Relaxed structures from a DFT study of Y on Zr's site in HfZrO4 (P-1)

They can include metastable forms and reference structures, such as a clean host or a free molecule. Learned potentials proposed many of the starting structures, and made any amorphous part.

A periodic cell (Hf12O48YZr11, charge -1), relaxed in r2SCAN:
72
Lattice="-6.0065 5.1987 -5.2178 -6.0416 -5.2094 -5.2139 -3.3502 0.0228 10.493" pbc="T T T"
O -8.42 -0.911 -7.044
Y -10.265 0.183 -6.713
Hf -7.343 -2.403 -6.306
Hf -7.35 2.819 -6.285
O -9.046 1.827 -5.974
O -10.977 -1.352 -5.235
O -6.265 -3.945 -5.118
O -6.256 1.269 -5.093
O -11.434 1.316 -5.019
O -8.116 -1.747 -4.399
O -8.081 3.479 -4.371
Hf -9.846 -2.813 -4.106
Hf -9.806 2.391 -4.116
Zr -12.051 -0.223 -3.667
Zr -6.914 -0.236 -3.683
O -8.647 0.868 -3.402
O -10.458 -1.355 -2.673
O -5.31 -1.349 -2.711
O -5.379 3.783 -2.736
O -5.907 -3.798 -2.536
O -5.829 1.329 -2.468
O -10.948 1.355 -2.442
O -7.636 -0.88 -1.768
O -2.489 -0.848 -1.783
O -12.77 -0.864 -1.74
O -7.618 4.349 -1.741
Zr -14.505 0.231 -1.47
Zr -9.371 0.223 -1.481
Zr -4.236 0.222 -1.5
Hf -6.458 -2.395 -1.067
Hf -6.464 2.809 -1.055
O -8.201 -3.446 -0.781
O -8.179 1.74 -0.77
O -3.049 1.752 -0.795
O -10.036 -1.272 -0.071
O -4.895 -1.269 -0.092
O -5.371 1.264 0.139
O -10.492 1.293 0.152
O -7.224 -1.726 0.833
O -7.24 3.478 0.846
O -12.358 -1.744 0.854
Hf -8.936 -2.805 1.124
Hf -8.936 2.399 1.133
Zr -6.028 -0.22 1.546
Zr -0.885 -0.206 1.535
Zr -11.159 -0.217 1.566
O -7.784 -4.327 1.825
O -12.859 0.905 1.755
O -7.755 0.889 1.828
O -2.642 0.866 1.806
O -9.5 -1.351 2.53
O -4.444 -1.348 2.526
O -9.559 3.868 2.535
O -10.086 -3.831 2.766
O -10.055 1.379 2.779
O -4.94 1.372 2.755
O -6.738 -0.85 3.472
Zr -8.484 0.231 3.745
Zr -3.344 0.235 3.73
Hf -5.579 -2.375 4.171
Hf -5.566 2.826 4.175
O -7.319 -3.42 4.425
O -7.289 1.755 4.451
O -4.01 -1.263 5.14
O -9.139 -1.262 5.167
O -9.109 3.945 5.157
O -4.477 1.294 5.369
O -6.33 -1.715 6.068
Hf -8.052 -2.807 6.36
Hf -8.046 2.398 6.359
Zr -5.138 -0.203 6.78
O -6.868 0.897 7.065

A periodic cell (Hf12O48YZr11, charge +1), relaxed in r2SCAN:
72
Lattice="-6.0065 5.1987 -5.2178 -6.0416 -5.2094 -5.2139 -3.3502 0.0228 10.493" pbc="T T T"
O -8.414 -0.886 -7.025
O -9.131 1.877 -6.98
Y -10.355 0.037 -6.693
Hf -7.375 -2.423 -6.284
O -11.015 -1.404 -5.21
O -6.286 -3.94 -5.105
O -6.282 1.279 -5.124
O -11.289 1.309 -5.031
O -8.182 3.322 -4.56
O -8.126 -1.767 -4.38
Hf -9.856 -2.832 -4.089
Hf -4.787 -2.753 -4.099
Hf -9.919 2.45 -3.962
Zr -6.961 -0.21 -3.686
Zr -12.056 -0.249 -3.641
O -8.715 0.864 -3.476
O -5.408 3.784 -2.757
O -10.474 -1.359 -2.659
O -5.345 -1.323 -2.687
O -5.892 -3.851 -2.571
O -5.845 1.323 -2.484
O -10.973 1.36 -2.386
O -12.81 -0.933 -1.779
O -7.661 -0.902 -1.783
O -2.436 -0.77 -1.76
O -7.682 4.251 -1.844
Zr -9.384 0.194 -1.476
Zr -4.232 0.223 -1.489
Zr -14.488 0.245 -1.439
Hf -6.439 -2.399 -1.084
Hf -6.497 2.768 -1.064
O -8.129 -3.527 -0.75
O -8.186 1.701 -0.768
O -3.076 1.774 -0.784
O -10.015 -1.297 -0.061
O -4.861 -1.31 -0.078
O -5.384 1.237 0.136
O -10.479 1.263 0.192
O -7.208 -1.719 0.788
O -7.287 3.538 0.788
O -12.409 -1.611 0.858
Hf -8.896 -2.824 1.129
Hf -8.917 2.391 1.124
Zr -0.963 -0.267 1.481
Zr -11.039 -0.262 1.6
Zr -6.043 -0.219 1.553
O -2.676 0.808 1.786
O -7.7 -4.248 1.921
O -7.706 0.918 1.861
O -12.586 1.274 2.139
O -9.492 -1.344 2.524
O -9.547 3.869 2.531
O -4.475 -1.347 2.584
O -10.042 -3.818 2.781
O -9.977 1.364 2.771
O -4.93 1.361 2.787
O -6.795 -0.954 3.448
Zr -8.45 0.226 3.772
Zr -3.345 0.225 3.752
Hf -10.621 2.87 4.084
Hf -5.564 2.831 4.196
Hf -5.606 -2.384 4.262
O -7.25 1.719 4.51
O -7.222 -3.599 4.695
O -9.141 3.944 5.142
O -9.148 -1.279 5.189
O -4.037 -1.274 5.16
O -4.448 1.309 5.39
O -6.402 -1.621 6.072
Hf -8.055 2.391 6.36
Zr -5.149 -0.166 6.791
O -6.851 0.959 7.105

A periodic cell (Hf24O96YZr23, charge -1), relaxed in r2SCAN:
144
Lattice="4.2063 -10.4216 -5.2528 -4.2767 -10.3946 5.2606 -6.9153 -0.0147 -10.4522" pbc="T T T"
Zr -3.604 -10.65 -14.18
O -2.585 -9.029 -13.032
O -4.307 -6.102 -12.259
O -4.331 -11.296 -12.243
Y -0.929 -10.243 -11.986
Hf -3.131 -7.625 -11.555
Hf -3.172 -12.831 -11.543
O -4.894 -13.895 -11.257
O -4.873 -8.678 -11.266
O -6.743 -16.904 -10.56
O -6.727 -11.702 -10.558
O -6.705 -6.498 -10.563
O -6.684 -1.294 -10.578
O -1.644 -11.782 -10.509
O -2.096 -9.106 -10.295
O -3.929 -17.355 -9.658
O -3.952 -12.154 -9.642
O -3.906 -6.946 -9.65
Hf -5.65 -18.454 -9.363
Hf -5.641 -13.238 -9.353
Hf -5.611 -8.033 -9.363
Hf -0.468 -8.03 -9.39
Hf -5.603 -2.84 -9.366
Zr -7.858 -15.854 -8.915
Zr -2.731 -15.854 -8.941
Zr -7.847 -10.643 -8.92
Zr -2.715 -10.647 -8.937
Zr -7.825 -5.443 -8.918
Zr -2.697 -5.443 -8.946
O -4.463 -14.747 -8.656
O 0.69 -9.557 -8.677
O -4.457 -9.549 -8.654
O -4.429 -4.346 -8.656
O -1.11 -6.568 -7.964
O -6.299 -1.431 -7.975
O -6.26 -16.962 -7.939
O -6.27 -11.775 -7.939
O -1.118 -11.776 -7.945
O -6.245 -6.581 -7.945
O -6.771 -14.265 -7.705
O -1.63 -14.263 -7.73
O -6.757 -9.066 -7.711
O -1.605 -9.07 -7.711
O -6.734 -3.894 -7.701
O -3.431 -16.464 -7.01
O -8.57 -11.288 -6.999
O -3.432 -11.291 -7.01
O 1.704 -11.297 -7.042
O -8.55 -6.083 -7.002
O -3.411 -6.096 -7.021
Zr -0.028 -10.198 -6.751
Zr -5.177 -15.394 -6.732
Zr -5.164 -10.192 -6.735
Zr -5.143 -4.998 -6.731
Hf -2.285 -18.003 -6.298
Hf -7.404 -12.804 -6.29
Hf -2.257 -12.802 -6.313
Hf -7.384 -7.602 -6.296
Hf -2.24 -7.607 -6.315
O -3.981 -18.992 -5.985
O -9.124 -13.881 -6.013
O -3.98 -13.871 -6.029
O -3.959 -8.679 -6.029
O 1.165 -8.676 -6.049
O -9.122 -8.648 -6.047
O -3.951 -3.476 -6.03
O -5.849 -16.881 -5.32
O -0.694 -16.891 -5.336
O -5.827 -11.697 -5.33
O -0.685 -11.694 -5.338
O -5.805 -6.499 -5.328
O -0.671 -6.498 -5.347
O -6.305 -14.333 -5.092
O -1.17 -14.338 -5.116
O -6.274 -9.127 -5.107
O -1.152 -9.14 -5.108
O -6.277 -3.956 -5.098
O -1.123 -3.951 -5.109
O -3.009 -17.335 -4.375
O -8.156 -12.165 -4.398
O -3 -12.155 -4.414
O 2.112 -12.162 -4.44
O -2.991 -6.954 -4.413
O 2.137 -6.962 -4.433
O -2.983 -1.746 -4.422
Hf -4.725 -13.228 -4.127
Hf 0.401 -13.232 -4.146
Hf -4.716 -8.023 -4.127
Hf 0.415 -8.032 -4.145
Hf -4.711 -2.817 -4.129
Zr -1.823 -15.832 -3.697
Zr -6.952 -10.638 -3.689
Zr -1.814 -10.637 -3.7
Zr -1.802 -5.437 -3.705
O -8.657 -9.518 -3.497
O 1.563 -14.75 -3.44
O -3.557 -14.735 -3.413
O 1.559 -9.559 -3.449
O -3.54 -9.535 -3.424
O -3.528 -4.342 -3.423
O -0.246 -16.978 -2.725
O -5.294 -11.777 -2.725
O -0.233 -11.775 -2.727
O -5.344 -6.553 -2.72
O -0.216 -6.57 -2.729
O -0.765 -19.462 -2.503
O -5.867 -14.263 -2.478
O -0.735 -14.256 -2.489
O -0.727 -9.053 -2.491
O -5.84 -9.044 -2.48
O -0.704 -3.854 -2.496
O -2.547 -16.477 -1.769
O -7.564 -11.311 -1.802
O -2.53 -11.279 -1.777
O -2.52 -6.08 -1.781
Zr -4.284 -15.393 -1.497
Zr 0.839 -15.399 -1.515
Zr -4.273 -10.19 -1.505
Zr 0.86 -10.19 -1.516
Zr -4.254 -4.981 -1.506
Zr 0.88 -4.99 -1.523
Hf -1.388 -18.004 -1.078
Hf -6.486 -12.805 -1.066
Hf -1.374 -12.798 -1.075
Hf -1.356 -7.596 -1.077
Hf -1.337 -2.389 -1.084
O -3.094 -13.868 -0.79
O -3.077 -8.666 -0.796
O -3.057 -3.463 -0.796
O -4.927 -11.689 -0.087
O -0.307 -19.546 0.094
O -0.293 -14.338 0.126
O -5.392 -9.13 0.139
O -0.27 -9.131 0.123
O -0.253 -3.93 0.12
O -2.123 -12.153 0.829
O -2.105 -6.948 0.825
Hf -3.843 -13.224 1.114
Hf -3.829 -8.017 1.106
Zr -6.065 -10.628 1.545
O -2.677 -14.74 1.816
O -2.666 -9.537 1.802
O -4.479 -11.76 2.522
Zr -3.386 -10.173 3.727

A periodic cell (Hf24O96YZr23, charge +1), relaxed in r2SCAN:
144
Lattice="4.2063 -10.4216 -5.2528 -4.2767 -10.3946 5.2606 -6.9153 -0.0147 -10.4522" pbc="T T T"
Zr -3.633 -10.653 -14.199
O -2.522 -9.043 -13.065
O -4.323 -11.307 -12.262
O -4.313 -6.117 -12.261
Y -0.994 -10.387 -11.966
Hf -3.115 -7.621 -11.57
Hf -3.213 -12.864 -11.543
O -4.904 -13.934 -11.254
O -4.818 -8.709 -11.254
O -6.742 -16.929 -10.568
O -6.728 -11.71 -10.563
O -6.695 -6.502 -10.559
O -6.7 -1.293 -10.585
O -1.683 -11.822 -10.488
O -1.943 -9.106 -10.322
O -3.982 -17.281 -9.687
O -3.981 -12.148 -9.654
O -3.873 -6.954 -9.661
Hf -5.713 -18.364 -9.366
Hf -5.663 -13.241 -9.352
Hf -5.598 -8.032 -9.36
Hf -5.614 -2.836 -9.376
Hf -0.569 -7.97 -9.256
Zr -2.748 -15.832 -8.951
Zr -7.89 -15.832 -8.915
Zr -2.728 -10.673 -8.93
Zr -7.847 -10.643 -8.924
Zr -7.828 -5.46 -8.923
Zr -2.724 -5.415 -8.945
O 0.635 -9.559 -8.784
O -4.423 -4.313 -8.65
O -4.469 -14.727 -8.646
O -4.427 -9.534 -8.646
O -1.123 -11.771 -7.952
O -6.296 -1.429 -7.986
O -6.284 -16.928 -7.939
O -6.272 -11.764 -7.936
O -6.241 -6.577 -7.944
O -1.138 -6.561 -7.93
O -1.612 -14.255 -7.745
O -6.781 -14.247 -7.707
O -6.747 -9.065 -7.703
O -1.626 -9.056 -7.695
O -6.75 -3.897 -7.707
O 1.693 -11.284 -7.069
O -4.058 -18.935 -7.039
O -3.377 -16.397 -7.002
O -8.596 -11.326 -7.036
O -3.432 -11.302 -7.025
O -8.602 -6.177 -7.041
O -3.426 -6.087 -7.022
Zr -0.04 -10.216 -6.766
Zr -5.168 -15.385 -6.736
Zr -5.166 -10.196 -6.742
Zr -5.161 -5.003 -6.729
Hf -7.406 -12.789 -6.293
Hf -2.25 -12.812 -6.318
Hf -7.385 -7.616 -6.269
Hf -2.259 -7.596 -6.286
O 1.153 -8.69 -6.074
O -9.103 -13.884 -5.983
O -3.985 -13.861 -6.038
O -3.959 -8.685 -6.027
O -3.963 -3.47 -6.03
O -9.023 -8.817 -5.822
O -0.712 -16.905 -5.37
O -0.681 -11.701 -5.352
O -5.815 -16.905 -5.318
O -5.811 -11.718 -5.322
O -5.819 -6.523 -5.328
O -0.669 -6.488 -5.343
O -1.177 -14.364 -5.126
O -6.311 -14.336 -5.093
O -6.264 -9.162 -5.09
O -1.146 -9.142 -5.11
O -6.284 -3.968 -5.106
O -1.124 -3.938 -5.107
O -3.104 -17.49 -4.584
O 2.098 -12.159 -4.456
O 2.122 -6.94 -4.47
O -2.981 -12.185 -4.411
O -8.202 -12.027 -4.398
O -2.986 -6.953 -4.409
O -2.993 -1.754 -4.424
Hf 0.41 -8.028 -4.151
Hf -4.699 -13.256 -4.143
Hf 0.39 -13.251 -4.149
Hf -4.688 -8.045 -4.142
Hf -4.711 -2.831 -4.125
Zr -1.872 -15.893 -3.758
Zr -6.818 -10.692 -3.667
Zr -1.791 -10.649 -3.71
Zr -1.786 -5.431 -3.699
O -3.586 -14.81 -3.46
O 1.57 -14.747 -3.434
O -3.508 -9.555 -3.437
O 1.571 -9.541 -3.448
O -3.522 -4.346 -3.43
O -8.376 -9.164 -3.13
O -0.283 -16.991 -2.755
O -5.281 -11.787 -2.739
O -0.215 -11.799 -2.727
O -5.335 -6.566 -2.733
O -0.207 -6.57 -2.727
O -0.768 -19.476 -2.521
O -5.857 -14.264 -2.47
O -0.769 -14.302 -2.52
O -5.756 -9.063 -2.504
O -0.714 -9.063 -2.49
O -0.704 -3.852 -2.493
O -2.605 -16.554 -1.864
O -7.54 -11.29 -1.793
O -2.513 -11.298 -1.79
O -2.519 -6.089 -1.79
Zr -4.281 -15.387 -1.488
Zr 0.823 -15.416 -1.545
Zr -4.227 -10.206 -1.501
Zr 0.869 -10.193 -1.512
Zr -4.234 -4.967 -1.517
Zr 0.879 -4.986 -1.513
Hf -6.397 -7.557 -1.182
Hf -1.414 -18.026 -1.101
Hf -1.362 -12.816 -1.091
Hf -1.344 -7.597 -1.082
Hf -1.347 -2.381 -1.097
Hf -6.496 -12.822 -1.046
O -3.087 -13.888 -0.8
O -3.059 -8.688 -0.784
O -3.061 -3.461 -0.804
O -4.933 -11.688 -0.092
O -0.315 -19.529 0.085
O -0.306 -14.351 0.111
O -5.419 -9.118 0.096
O -0.245 -9.127 0.123
O -0.25 -3.926 0.116
O -2.135 -12.134 0.802
O -2.122 -6.935 0.794
Hf -3.845 -13.206 1.114
Hf -3.827 -8.024 1.094
Zr -6.081 -10.615 1.522
O -2.68 -14.718 1.832
O -2.634 -9.482 1.858
O -4.487 -11.751 2.514
Zr -3.386 -10.186 3.736

A periodic cell (Hf12O48YZr11, charge +1), relaxed in HSE06:
72
Lattice="-6.0065 5.1987 -5.2178 -6.0416 -5.2094 -5.2139 -3.3502 0.0228 10.493" pbc="T T T"
O -8.421 -0.893 -7.047
O -9.138 1.865 -7.002
Y -10.351 0.035 -6.691
Hf -7.379 -2.424 -6.288
O -11.023 -1.396 -5.206
O -6.29 -3.951 -5.111
O -6.279 1.266 -5.12
O -11.276 1.3 -5.03
O -8.172 3.336 -4.557
O -8.123 -1.752 -4.388
Hf -9.855 -2.832 -4.087
Hf -4.789 -2.755 -4.102
Hf -9.909 2.451 -3.962
Zr -6.962 -0.209 -3.684
Zr -12.058 -0.249 -3.638
O -8.696 0.864 -3.464
O -5.42 3.794 -2.757
O -10.485 -1.345 -2.655
O -5.356 -1.314 -2.689
O -5.886 -3.859 -2.575
O -5.835 1.313 -2.48
O -10.956 1.349 -2.384
O -7.699 4.245 -1.862
O -12.825 -0.937 -1.8
O -7.678 -0.904 -1.802
O -2.448 -0.765 -1.776
Zr -9.383 0.192 -1.479
Zr -4.229 0.222 -1.491
Zr -14.485 0.243 -1.441
Hf -6.439 -2.396 -1.085
Hf -6.504 2.767 -1.064
O -8.193 1.686 -0.762
O -3.086 1.764 -0.781
O -8.13 -3.547 -0.746
O -10.019 -1.285 -0.058
O -4.857 -1.304 -0.083
O -5.382 1.224 0.141
O -10.479 1.254 0.2
O -7.2 -1.705 0.784
O -7.291 3.556 0.783
O -12.411 -1.584 0.853
Hf -8.889 -2.827 1.128
Hf -8.917 2.391 1.129
Zr -0.963 -0.26 1.486
Zr -11.035 -0.264 1.604
Zr -6.047 -0.216 1.553
O -2.662 0.808 1.799
O -7.682 -4.245 1.939
O -7.689 0.92 1.879
O -12.587 1.269 2.169
O -9.5 -1.332 2.518
O -9.563 3.878 2.533
O -4.485 -1.335 2.577
O -10.028 -3.831 2.779
O -9.962 1.352 2.779
O -4.917 1.351 2.789
O -6.807 -0.951 3.435
Zr -3.343 0.22 3.748
Zr -8.446 0.224 3.771
Hf -10.622 2.876 4.088
Hf -5.567 2.832 4.198
Hf -5.61 -2.385 4.261
O -7.255 1.706 4.517
O -7.23 -3.611 4.694
O -9.144 3.956 5.142
O -9.15 -1.274 5.187
O -4.041 -1.265 5.157
O -4.446 1.3 5.392
O -6.398 -1.611 6.069
Hf -8.054 2.391 6.364
Zr -5.152 -0.164 6.793
O -6.837 0.964 7.121

A periodic cell (Hf12O48YZr11, charge -1), relaxed in HSE06:
72
Lattice="-6.0065 5.1987 -5.2178 -6.0416 -5.2094 -5.2139 -3.3502 0.0228 10.493" pbc="T T T"
O -8.429 -0.915 -7.063
Y -10.265 0.181 -6.71
Hf -7.345 -2.402 -6.306
Hf -7.35 2.822 -6.286
O -9.046 1.819 -5.969
O -10.982 -1.346 -5.233
O -6.263 -3.954 -5.117
O -6.252 1.259 -5.091
O -11.433 1.307 -5.015
O -8.113 -1.734 -4.403
O -8.077 3.492 -4.375
Hf -9.844 -2.816 -4.106
Hf -9.806 2.39 -4.116
Zr -12.054 -0.221 -3.666
Zr -6.916 -0.233 -3.682
O -8.633 0.87 -3.387
O -10.47 -1.343 -2.674
O -5.323 -1.337 -2.714
O -5.392 3.792 -2.738
O -5.898 -3.808 -2.536
O -5.817 1.317 -2.466
O -10.936 1.343 -2.439
O -12.784 -0.865 -1.756
O -7.649 -0.882 -1.784
O -2.503 -0.848 -1.799
O -7.633 4.348 -1.756
Zr -14.503 0.23 -1.47
Zr -9.369 0.221 -1.482
Zr -4.236 0.221 -1.501
Hf -6.458 -2.396 -1.068
Hf -6.466 2.81 -1.055
O -8.205 -3.458 -0.778
O -8.182 1.728 -0.768
O -3.054 1.741 -0.792
O -10.037 -1.263 -0.074
O -4.898 -1.26 -0.095
O -5.369 1.254 0.142
O -10.488 1.283 0.154
O -7.219 -1.712 0.829
O -7.238 3.49 0.843
O -12.354 -1.732 0.851
Hf -8.932 -2.806 1.125
Hf -8.935 2.396 1.131
Zr -6.03 -0.218 1.547
Zr -0.887 -0.204 1.536
Zr -11.16 -0.216 1.565
O -7.771 -4.326 1.842
O -12.843 0.905 1.769
O -7.741 0.891 1.843
O -2.63 0.867 1.823
O -9.509 -1.339 2.527
O -4.456 -1.336 2.524
O -9.571 3.88 2.531
O -10.074 -3.842 2.767
O -10.043 1.367 2.782
O -4.928 1.361 2.759
O -6.75 -0.852 3.457
Zr -8.481 0.228 3.743
Zr -3.343 0.234 3.728
Hf -5.58 -2.375 4.172
Hf -5.567 2.828 4.176
O -7.323 -3.431 4.428
O -7.293 1.742 4.456
O -4.012 -1.253 5.137
O -9.142 -1.253 5.165
O -9.112 3.955 5.153
O -4.474 1.285 5.372
O -6.326 -1.702 6.064
Hf -8.05 -2.811 6.361
Hf -8.045 2.398 6.36
Zr -5.14 -0.2 6.782
O -6.855 0.899 7.081

A periodic cell (Hf12O48YZr11, net moment 1 μB), relaxed in HSE06:
72
Lattice="-6.0065 5.1987 -5.2178 -6.0416 -5.2094 -5.2139 -3.3502 0.0228 10.493" pbc="T T T"
O -8.426 -0.869 -7.015
Y -10.33 0.11 -6.746
Hf -7.352 -2.405 -6.303
O -8.997 1.794 -5.993
O -10.997 -1.37 -5.24
O -6.263 -3.948 -5.113
O -6.265 1.274 -5.099
O -11.387 1.307 -5.027
O -8.112 -1.755 -4.397
O -8.077 3.48 -4.404
Hf -9.85 -2.821 -4.104
Hf -9.846 2.437 -4.041
Zr -12.052 -0.229 -3.669
Zr -6.92 -0.24 -3.692
O -8.656 0.869 -3.476
O -10.47 -1.338 -2.681
O -5.332 -1.341 -2.707
O -5.41 3.775 -2.744
O -5.91 -3.814 -2.532
O -5.819 1.303 -2.473
O -10.934 1.361 -2.437
O -2.537 -0.957 -1.794
O -12.776 -0.856 -1.755
O -7.66 -0.869 -1.796
O -7.638 4.347 -1.757
Zr -9.389 0.204 -1.493
Zr -4.249 0.209 -1.5
Zr -14.478 0.266 -1.474
Hf -6.47 -2.395 -1.074
Hf -6.489 2.788 -1.064
O -8.207 -3.452 -0.772
O -8.207 1.724 -0.79
O -3.053 1.721 -0.797
O -10.041 -1.257 -0.075
O -4.873 -1.294 -0.093
O -5.375 1.233 0.131
O -10.496 1.279 0.159
O -7.216 -1.711 0.822
O -7.242 3.487 0.835
O -12.348 -1.729 0.874
Hf -8.939 -2.798 1.133
Hf -8.936 2.395 1.123
Zr -0.914 -0.204 1.534
Zr -11.162 -0.202 1.581
Zr -6.042 -0.21 1.551
O -7.754 -4.308 1.84
O -12.843 0.926 1.804
O -7.743 0.888 1.837
O -2.644 0.857 1.823
O -9.522 -1.333 2.53
O -4.46 -1.324 2.547
O -9.547 3.898 2.542
O -10.077 -3.849 2.774
O -10.029 1.391 2.782
O -4.934 1.367 2.761
O -6.754 -0.848 3.459
Zr -8.481 0.221 3.741
Zr -3.346 0.243 3.737
Hf -5.581 -2.365 4.194
Hf -5.57 2.829 4.177
Hf -10.554 2.902 4.19
O -7.316 -3.42 4.446
O -7.299 1.747 4.466
O -9.146 -1.246 5.171
O -4.011 -1.247 5.152
O -9.073 3.975 5.16
O -4.476 1.287 5.378
O -6.331 -1.69 6.067
Hf -8.057 -2.803 6.372
Hf -8.025 2.381 6.376
Zr -5.133 -0.206 6.783
O -6.842 0.886 7.1

A periodic cell (Hf12O48YZr11, charge +1), relaxed in DD-RSH-CAM:
72
Lattice="-6.0065 5.1987 -5.2178 -6.0416 -5.2094 -5.2139 -3.3502 0.0228 10.493" pbc="T T T"
O -8.447 -0.93 -7.084
O -9.118 1.831 -6.975
Y -10.356 0.025 -6.695
Hf -7.383 -2.425 -6.29
O -11.037 -1.405 -5.214
O -6.279 -3.945 -5.106
O -6.265 1.268 -5.111
O -11.263 1.296 -5.021
O -8.177 3.348 -4.568
O -8.141 -1.723 -4.415
Hf -9.853 -2.83 -4.088
Hf -4.786 -2.751 -4.103
Hf -9.905 2.455 -3.96
Zr -6.965 -0.209 -3.682
Zr -12.065 -0.251 -3.64
O -8.677 0.888 -3.438
O -5.435 3.793 -2.762
O -10.5 -1.338 -2.663
O -5.367 -1.314 -2.694
O -5.869 -3.856 -2.573
O -5.821 1.31 -2.472
O -10.939 1.354 -2.377
O -7.715 4.224 -1.881
O -12.837 -0.952 -1.817
O -7.689 -0.922 -1.821
O -2.466 -0.787 -1.806
Zr -9.379 0.193 -1.479
Zr -4.226 0.222 -1.49
Zr -14.477 0.247 -1.437
Hf -6.443 -2.396 -1.084
Hf -6.513 2.762 -1.064
O -3.068 1.735 -0.755
O -8.116 -3.564 -0.722
O -8.178 1.664 -0.735
O -10.031 -1.284 -0.066
O -4.874 -1.304 -0.087
O -5.369 1.224 0.152
O -10.469 1.258 0.208
O -7.215 -1.687 0.766
O -12.414 -1.581 0.831
O -7.304 3.57 0.765
Hf -8.886 -2.826 1.133
Hf -8.915 2.391 1.133
Zr -0.966 -0.258 1.486
Zr -11.043 -0.263 1.599
Zr -6.055 -0.215 1.552
O -2.641 0.834 1.825
O -7.675 0.94 1.901
O -7.668 -4.227 1.96
O -12.577 1.287 2.186
O -9.515 -1.327 2.509
O -9.577 3.881 2.526
O -4.499 -1.33 2.566
O -10.014 -3.835 2.788
O -9.95 1.35 2.785
O -4.9 1.352 2.797
O -6.819 -0.964 3.417
Zr -3.336 0.222 3.75
Zr -8.441 0.225 3.772
Hf -10.624 2.88 4.083
Hf -5.569 2.832 4.195
Hf -5.614 -2.383 4.258
O -7.244 1.691 4.535
O -7.222 -3.616 4.71
O -4.054 -1.268 5.147
O -9.154 3.96 5.136
O -9.16 -1.277 5.181
O -4.431 1.302 5.4
O -6.41 -1.597 6.048
Hf -8.048 2.391 6.364
Zr -5.159 -0.162 6.788
O -6.826 0.981 7.139

A periodic cell (Hf12O48YZr11, charge -1), relaxed in DD-RSH-CAM:
72
Lattice="-6.0065 5.1987 -5.2178 -6.0416 -5.2094 -5.2139 -3.3502 0.0228 10.493" pbc="T T T"
O -8.447 -0.946 -7.092
Y -10.259 0.179 -6.708
Hf -7.35 -2.404 -6.307
Hf -7.355 2.823 -6.286
O -9.027 1.797 -5.943
O -10.996 -1.353 -5.239
O -6.25 -3.952 -5.109
O -6.239 1.262 -5.082
O -11.421 1.31 -5.003
O -8.128 -1.71 -4.428
O -8.092 3.521 -4.401
Hf -9.841 -2.816 -4.106
Hf -9.801 2.391 -4.115
Zr -12.06 -0.222 -3.668
Zr -6.923 -0.232 -3.683
O -8.616 0.895 -3.361
O -10.486 -1.339 -2.682
O -5.34 -1.332 -2.724
O -5.408 3.793 -2.747
O -5.884 -3.809 -2.53
O -5.802 1.315 -2.457
O -10.92 1.34 -2.429
O -12.802 -0.89 -1.782
O -7.666 -0.906 -1.81
O -2.522 -0.873 -1.824
O -7.652 4.323 -1.781
Zr -14.497 0.23 -1.469
Zr -9.363 0.222 -1.482
Zr -4.231 0.221 -1.501
Hf -6.462 -2.398 -1.07
Hf -6.472 2.81 -1.055
O -8.191 -3.482 -0.753
O -3.039 1.715 -0.768
O -8.167 1.703 -0.742
O -10.05 -1.265 -0.084
O -4.91 -1.263 -0.106
O -10.474 1.286 0.164
O -5.356 1.254 0.152
O -12.369 -1.708 0.825
O -7.233 -1.69 0.804
O -7.254 3.513 0.819
Hf -8.927 -2.805 1.127
Hf -8.93 2.396 1.133
Zr -6.036 -0.219 1.546
Zr -0.893 -0.202 1.538
Zr -11.166 -0.216 1.564
O -12.822 0.932 1.795
O -2.614 0.893 1.848
O -7.754 -4.302 1.866
O -7.723 0.914 1.868
O -9.524 -1.334 2.518
O -4.472 -1.332 2.515
O -9.587 3.883 2.522
O -10.058 -3.846 2.777
O -10.026 1.364 2.792
O -4.913 1.358 2.768
O -6.767 -0.876 3.432
Zr -8.473 0.228 3.743
Zr -3.337 0.234 3.73
Hf -5.584 -2.375 4.171
Hf -5.572 2.828 4.175
O -7.308 -3.454 4.452
O -7.278 1.718 4.481
O -4.025 -1.255 5.128
O -9.124 3.953 5.143
O -9.155 -1.255 5.154
O -4.461 1.288 5.382
O -6.34 -1.677 6.04
Hf -8.044 -2.811 6.363
Hf -8.04 2.399 6.362
Zr -5.147 -0.2 6.781
O -6.838 0.923 7.105
